Relaxed structures from a DFT study of the aqueous cleavage of the Zr-O bond of Zr(OH)3-OZr(OH)3 (a cluster model of ZrO2) by Cl⁻; 3 further explicit waters

They can include metastable forms and fragments. Learned potentials proposed many of the starting structures.

The reactants' complex (1 Cl, 12 H, 10 O and 2 Zr atoms, charge -1, singlet), relaxed in B3LYP-D4 in a continuum of water:
25
pbc="F F F"
O -3.465 0.017 0.63
Zr -1.599 -0.598 1.136
O -1.559 -0.127 3.083
O -1.898 -2.565 1.361
O 0.563 -0.758 0.935
Zr 2.153 -0.018 -0.394
O 3.566 0.657 -1.583
O 1.491 1.83 0.212
O 1.096 -1.005 -1.851
Cl -2.693 1.896 -2.115
O -1.426 -0.818 -1.156
O 3.351 -1.097 0.831
O -1.095 1.582 0.569
H -3.635 0.591 -0.137
H -1.469 0.714 3.55
H -2.027 -3.291 0.736
H 4.263 0.988 -2.159
H 1.819 2.628 -0.229
H 1.322 -0.876 -2.784
H -0.485 -0.903 -1.501
H -1.824 -0.045 -1.626
H 0.919 -1.317 1.643
H 4.308 -1.11 0.688
H -0.117 1.764 0.421
H -1.558 1.859 -0.258

The products' complex (1 Cl, 12 H, 10 O and 2 Zr atoms, charge -1, singlet), relaxed in B3LYP-D4 in a continuum of water:
25
pbc="F F F"
O -1.471 -2.044 2.884
Zr -0.328 -0.523 2.158
O -1.376 0.861 3.232
O 1.244 -0.73 3.413
O 0.296 -1.755 0.591
Zr 0.693 0.276 -2.549
O 1.752 1.186 -4.01
O 0.86 1.87 -1.246
O 1.792 -0.951 -1.472
Cl -0.042 -1.443 -4.353
O 1.016 1.104 1.228
O -1.311 0.222 -2.031
O -1.722 0.246 0.523
H -1.361 -2.952 2.569
H -2.205 1.322 3.051
H 2.053 -0.202 3.441
H 1.63 1.042 -4.958
H 0.334 2.677 -1.345
H 1.314 -1.3 -0.662
H 0.941 1.416 0.265
H 1.961 1.086 1.439
H -0.338 -2.335 0.145
H -1.929 -0.331 -2.53
H -1.567 0.21 -0.481
H -2.235 1.049 0.698

An intermediate (1 Cl, 12 H, 10 O and 2 Zr atoms, charge -1, singlet), relaxed in B3LYP-D4 in a continuum of water:
25
pbc="F F F"
O -2.03 -2.618 -0.802
Zr -0.935 -1.74 0.64
O -0.306 -3.417 1.579
O -2.465 -1.278 1.87
O -0.884 0.074 -0.555
Zr 0.434 1.814 -1.011
O -0.414 1.889 -2.857
O 0.808 1.865 1.074
O 1.841 0.32 -1.327
Cl -1.516 3.456 -0.302
O 1.082 -1.938 -0.415
O 1.779 3.294 -1.399
O 0.354 -0.447 2.014
H -2.465 -2.217 -1.567
H 0.526 -3.899 1.486
H -2.418 -0.755 2.682
H -1.253 2.274 -3.139
H 0.319 2.512 1.603
H 2.783 0.522 -1.422
H 1.47 -1.067 -0.788
H 1.796 -2.4 0.048
H -1.546 0.008 -1.26
H 2.439 3.607 -0.765
H 0.051 -0.371 2.931
H 0.55 0.512 1.681

A reactant or product on its own (6 H, 7 O and 2 Zr atoms, singlet), relaxed in B3LYP-D4 in a continuum of water:
15
pbc="F F F"
O -2.193 0.197 0.41
Zr -0.83 1.626 0.613
O -0.705 2.315 2.484
O -1.152 3.175 -0.607
O 0.803 0.642 0.095
Zr 1.154 -1.198 -0.498
O -0.678 -2.026 -0.481
O 2.355 -2.143 0.782
O 2.017 -1.304 -2.283
H -1.859 -0.671 0.086
H -0.73 1.782 3.292
H -1.416 3.128 -1.537
H -1.011 -2.685 -1.108
H 2.25 -2.194 1.743
H 1.997 -0.644 -2.992
